Relaxed structures: BeCu2GeSe4

In BeCu2GeSe4, one Se atom in 16 was replaced by P, As or Sb. All runs used one cell of 32 atoms, in which the atoms and the lattice relaxed.

BeCu2GeSe4 (I-42m), relaxed in HSE06:
{"group": "I-42m", "cell": {"a": 5.369, "c": 11.354}, "sites": [["Be", "2a", 0, 0, 0], ["Cu", "4d", 0, 0.5, 0.25], ["Ge", "2b", 0, 0, 0.5], ["Se", "8i", 0.2393, 0.2393, 0.8802]]}

P substituting for Se in BeCu2GeSe4 (I-42m), 1 in 16, relaxed in r2SCAN:
32
Lattice="5.3575 -5.3575 0.0018 -5.343 -5.343 0 -5.3521 0.0091 -11.2392" pbc="T T T"
Ge -2.667 -2.676 -11.236
Be -5.346 0.003 -11.235
Se -4.069 -6.617 -9.874
Se -6.618 -4.068 -9.866
Se -1.261 -4.082 -9.851
Se -4.071 -1.272 -9.852
Cu -5.322 -8.021 -8.412
Cu -2.665 -5.364 -8.412
Cu -8.019 -5.334 -8.41
Cu -5.352 -2.667 -8.41
Se -3.94 -9.304 -6.966
Se -6.739 -6.746 -6.995
Se -1.382 -6.746 -6.966
Se -3.94 -3.947 -6.995
Be -2.666 -8.02 -5.625
Ge -5.343 -5.343 -5.622
Be -2.631 -2.712 -5.576
Ge -0.079 -5.264 -5.521
Se 1.401 -6.744 -4.27
Se -1.386 -9.3 -4.236
Se -3.943 -6.743 -4.214
P -1.428 -3.915 -4.245
Cu -2.575 -5.253 -2.909
Cu -0.09 -2.768 -2.909
Cu 0.028 -8.015 -2.809
Cu 2.672 -5.371 -2.809
Se -1.278 -6.617 -1.392
Se -4.062 -4.086 -1.384
Se 1.274 -4.065 -1.392
Se -1.257 -1.281 -1.384
Be 0.007 -5.35 -0.016
Ge -2.668 -2.675 -0.008

P substituting for Se in BeCu2GeSe4 (I-42m), 1 in 16, relaxed in PBEsol:
32
Lattice="5.336 -5.336 0.0024 -5.3209 -5.3209 0 -5.331 0.0101 -11.1244" pbc="T T T"
Ge -2.653 -2.668 -11.121
Be -5.323 0.002 -11.121
Se -4.065 -6.577 -9.756
Se -6.58 -4.062 -9.749
Se -1.241 -4.08 -9.732
Se -4.065 -1.256 -9.737
Cu -5.299 -7.989 -8.326
Cu -7.986 -5.312 -8.327
Cu -2.653 -5.343 -8.326
Cu -5.33 -2.656 -8.327
Se -3.914 -9.258 -6.907
Se -6.723 -6.73 -6.941
Se -1.384 -6.728 -6.907
Se -3.912 -3.919 -6.941
Be -2.656 -7.986 -5.564
Ge -5.32 -5.322 -5.565
Ge -0.084 -5.237 -5.461
Be -2.626 -2.695 -5.525
Se -1.391 -9.251 -4.177
Se -3.915 -6.727 -4.156
Se 1.404 -6.725 -4.216
P -1.436 -3.885 -4.183
Cu -2.575 -5.24 -2.867
Cu -0.081 -2.746 -2.867
Cu 0.028 -7.983 -2.78
Cu 2.662 -5.349 -2.78
Se -1.261 -6.578 -1.396
Se -4.057 -4.081 -1.388
Se 1.257 -4.06 -1.396
Se -1.24 -1.264 -1.388
Be 0.007 -5.328 -0.017
Ge -2.658 -2.663 -0.009

P substituting for Se in BeCu2GeSe4 (I-42m), 1 in 16, relaxed in HSE06:
32
Lattice="5.3508 -5.3508 0.0016 -5.3171 -5.3171 0 -5.3355 0.0185 -11.3889" pbc="T T T"
Ge -2.657 -2.66 -11.384
Be -5.329 0.012 -11.385
Se -4.039 -6.595 -10.036
Se -1.258 -4.059 -10.019
Se -6.595 -4.039 -10.027
Se -4.052 -1.265 -10.015
Cu -5.291 -7.987 -8.524
Cu -7.985 -5.301 -8.519
Cu -2.647 -5.343 -8.524
Cu -5.333 -2.65 -8.519
Se -6.701 -6.709 -7.06
Se -3.925 -3.933 -7.06
Se -3.915 -9.269 -7.036
Se -1.365 -6.719 -7.036
Be -2.639 -7.995 -5.7
Ge -5.325 -5.309 -5.698
Be -2.628 -2.689 -5.657
Ge -0.054 -5.263 -5.61
Se 1.405 -6.722 -4.352
Se -1.361 -9.273 -4.321
Se -3.927 -6.707 -4.297
P -1.412 -3.905 -4.347
Cu -2.548 -5.226 -2.938
Cu -0.091 -2.769 -2.938
Cu 0.046 -7.991 -2.841
Cu 2.674 -5.363 -2.841
Se -1.262 -6.6 -1.378
Se -4.035 -4.061 -1.373
Se 1.283 -4.055 -1.378
Se -1.256 -1.282 -1.373
Be 0.017 -5.334 -0.012
Ge -2.655 -2.662 -0.003

As substituting for Se in BeCu2GeSe4 (I-42m), 1 in 16, relaxed in r2SCAN:
32
Lattice="5.3831 -5.3831 0.0021 -5.3496 -5.3496 0 -5.3685 0.0189 -11.2633" pbc="T T T"
Be 0.015 -5.365 -11.241
Ge -2.66 -2.69 -11.245
Se -4.067 -6.632 -9.897
Se -6.63 -4.07 -9.902
Se -1.255 -4.094 -9.854
Se -4.078 -1.272 -9.88
Cu -5.317 -8.035 -8.425
Cu -2.665 -5.382 -8.425
Cu -8.029 -5.335 -8.446
Cu -5.365 -2.67 -8.446
Se -3.925 -9.331 -6.998
Se -1.368 -6.774 -6.998
Se -6.745 -6.746 -7.029
Se -3.954 -3.954 -7.029
Be -2.648 -8.052 -5.655
Ge -5.357 -5.342 -5.643
Ge -0.052 -5.298 -5.557
Be -2.679 -2.671 -5.632
Se -1.373 -9.326 -4.252
Se -3.937 -6.762 -4.253
Se 1.417 -6.767 -4.291
As -1.45 -3.9 -4.212
Cu 0.042 -8.039 -2.823
Cu 2.69 -5.391 -2.823
Cu -2.648 -5.343 -2.838
Cu -0.006 -2.702 -2.838
Se -1.263 -6.65 -1.386
Se -4.088 -4.083 -1.375
Se 1.301 -4.087 -1.386
Se -1.267 -1.262 -1.375
Be 0.02 -5.37 -0.017
Ge -2.672 -2.678 -0.007

As substituting for Se in BeCu2GeSe4 (I-42m), 1 in 16, relaxed in PBEsol:
32
Lattice="5.3629 -5.3629 0.0022 -5.3284 -5.3284 0 -5.3479 0.0195 -11.1458" pbc="T T T"
Be 0.015 -5.344 -11.121
Ge -2.645 -2.683 -11.127
Se -4.063 -6.594 -9.778
Se -6.591 -4.066 -9.785
Se -4.072 -1.256 -9.763
Se -1.235 -4.093 -9.729
Cu -7.997 -5.314 -8.362
Cu -5.343 -2.66 -8.362
Cu -5.292 -8.004 -8.337
Cu -2.653 -5.365 -8.337
Se -6.729 -6.731 -6.975
Se -3.926 -3.927 -6.975
Se -3.898 -9.288 -6.938
Se -1.369 -6.759 -6.938
Be -2.638 -8.019 -5.593
Ge -5.335 -5.322 -5.583
Be -2.673 -2.656 -5.585
Ge -0.057 -5.272 -5.496
Se -1.379 -9.278 -4.191
Se 1.422 -6.75 -4.236
Se -3.909 -6.748 -4.196
As -1.458 -3.871 -4.147
Cu 0.043 -8.008 -2.795
Cu 2.68 -5.371 -2.795
Cu -2.647 -5.328 -2.794
Cu 0 -2.681 -2.794
Se -1.245 -6.613 -1.391
Se -4.087 -4.078 -1.378
Se 1.285 -4.083 -1.391
Se -1.25 -1.241 -1.378
Be 0.022 -5.35 -0.019
Ge -2.661 -2.667 -0.008

As substituting for Se in BeCu2GeSe4 (I-42m), 1 in 16, relaxed in HSE06:
32
Lattice="5.3833 -5.3833 0.0026 -5.3172 -5.3172 0 -5.3529 0.0357 -11.4169" pbc="T T T"
Be 0.033 -5.35 -11.395
Ge -2.648 -2.67 -11.394
Ge -8.008 -2.626 -11.416
Se -4.029 -6.605 -10.064
Se -6.603 -4.031 -10.067
Se -1.249 -4.069 -10.027
Se -4.056 -1.261 -10.047
Cu -7.989 -5.291 -8.555
Cu -5.343 -2.646 -8.555
Cu -5.276 -7.994 -8.539
Cu -2.641 -5.358 -8.539
Se -3.891 -9.291 -7.071
Se -6.7 -6.702 -7.096
Se -1.344 -6.743 -7.071
Se -3.933 -3.934 -7.096
Be -2.609 -8.026 -5.736
Ge -5.337 -5.297 -5.725
Be -2.674 -2.643 -5.713
Ge -0.017 -5.3 -5.648
Se 1.43 -6.747 -4.376
Se -1.337 -9.297 -4.34
Se -3.916 -6.718 -4.345
As -1.428 -3.889 -4.313
Cu 0.069 -8.015 -2.854
Cu 2.698 -5.387 -2.854
Cu -2.622 -5.322 -2.864
Cu 0.005 -2.695 -2.864
Se -1.239 -6.634 -1.371
Se -4.055 -4.051 -1.365
Se 1.316 -4.079 -1.371
Se -1.267 -1.262 -1.365
Be 0.036 -5.354 -0.011

Sb substituting for Se in BeCu2GeSe4 (I-42m), 1 in 16, relaxed in r2SCAN:
32
Lattice="5.4442 -5.4442 0.0016 -5.3558 -5.3558 0 -5.4016 0.0458 -11.3043" pbc="T T T"
Ge -2.639 -2.717 -11.251
Be 0.033 -5.389 -11.245
Se -6.646 -4.066 -9.969
Se -4.055 -6.656 -9.945
Se -1.233 -4.123 -9.851
Se -4.086 -1.269 -9.927
Cu -8.039 -5.327 -8.506
Cu -5.384 -2.672 -8.506
Cu -5.293 -8.052 -8.446
Cu -2.66 -5.419 -8.446
Se -3.88 -9.379 -7.06
Se -1.333 -6.832 -7.06
Se -6.748 -6.741 -7.092
Se -3.971 -3.963 -7.092
Be -2.595 -8.116 -5.707
Ge -5.38 -5.332 -5.682
Be -2.753 -2.603 -5.73
Ge 0.024 -5.38 -5.634
Se -1.334 -9.377 -4.279
Se -3.921 -6.79 -4.322
Se 1.464 -6.82 -4.337
Sb -1.458 -3.897 -4.136
Cu 0.077 -8.083 -2.844
Cu 2.727 -5.433 -2.844
Cu -2.777 -5.49 -2.715
Cu 0.134 -2.579 -2.715
Se -1.236 -6.711 -1.379
Se -4.137 -4.069 -1.358
Se 1.355 -4.12 -1.379
Se -1.286 -1.219 -1.358
Be 0.051 -5.406 -0.028
Ge -2.675 -2.681 -0.001

Sb substituting for Se in BeCu2GeSe4 (I-42m), 1 in 16, relaxed in PBEsol:
32
Lattice="5.4231 -5.4231 0.0006 -5.3352 -5.3352 0 -5.3798 0.0446 -11.1802" pbc="T T T"
Be 0.033 -5.368 -11.118
Ge -2.622 -2.713 -11.127
Se -4.053 -6.618 -9.821
Se -6.602 -4.069 -9.844
Se -4.082 -1.253 -9.807
Se -1.21 -4.125 -9.719
Cu -5.268 -8.021 -8.354
Cu -2.649 -5.402 -8.354
Cu -8.007 -5.31 -8.418
Cu -5.361 -2.663 -8.418
Se -3.852 -9.337 -6.998
Se -1.334 -6.818 -6.998
Se -6.733 -6.731 -7.033
Se -3.94 -3.937 -7.033
Be -2.745 -2.59 -5.682
Be -2.587 -8.084 -5.641
Ge 0.018 -5.353 -5.572
Ge -5.361 -5.31 -5.616
Se -3.89 -6.78 -4.27
Se 1.469 -6.805 -4.276
Se -1.347 -9.324 -4.213
Sb -1.466 -3.869 -4.068
Cu 0.078 -8.05 -2.816
Cu 2.715 -5.413 -2.816
Cu -2.778 -5.478 -2.669
Cu 0.143 -2.557 -2.669
Se -1.217 -6.672 -1.385
Se -4.143 -4.067 -1.361
Se 1.337 -4.118 -1.385
Se -1.269 -1.192 -1.361
Be 0.052 -5.387 -0.028
Ge -2.663 -2.672 -0.004

Sb substituting for Se in BeCu2GeSe4 (I-42m), 1 in 16, relaxed in HSE06:
32
Lattice="5.4394 -5.4394 0.0019 -5.3233 -5.3233 0 -5.3833 0.0601 -11.4606" pbc="T T T"
Be 0.048 -5.372 -11.403
Ge -2.627 -2.696 -11.408
Se -4.018 -6.628 -10.118
Se -6.622 -4.024 -10.139
Se -4.061 -1.262 -10.097
Se -1.231 -4.092 -10.026
Cu -5.251 -8.009 -8.561
Cu -2.638 -5.396 -8.561
Cu -7.998 -5.285 -8.617
Cu -5.362 -2.649 -8.617
Se -6.704 -6.696 -7.158
Se -3.95 -3.943 -7.158
Se -3.848 -9.338 -7.132
Se -1.309 -6.799 -7.132
Be -2.563 -8.084 -5.792
Ge -5.355 -5.292 -5.768
Be -2.735 -2.589 -5.803
Ge 0.045 -5.369 -5.717
Se -1.299 -9.348 -4.374
Se 1.474 -6.798 -4.43
Se -3.906 -6.74 -4.414
Sb -1.438 -3.885 -4.219
Cu 0.105 -8.054 -2.883
Cu 2.73 -5.428 -2.883
Cu -2.764 -5.477 -2.735
Cu 0.154 -2.56 -2.735
Se -1.214 -6.692 -1.367
Se 1.369 -4.109 -1.367
Se -4.104 -4.038 -1.348
Se -1.285 -1.219 -1.348
Be 0.063 -5.386 -0.026
Ge -2.659 -2.664 0.001
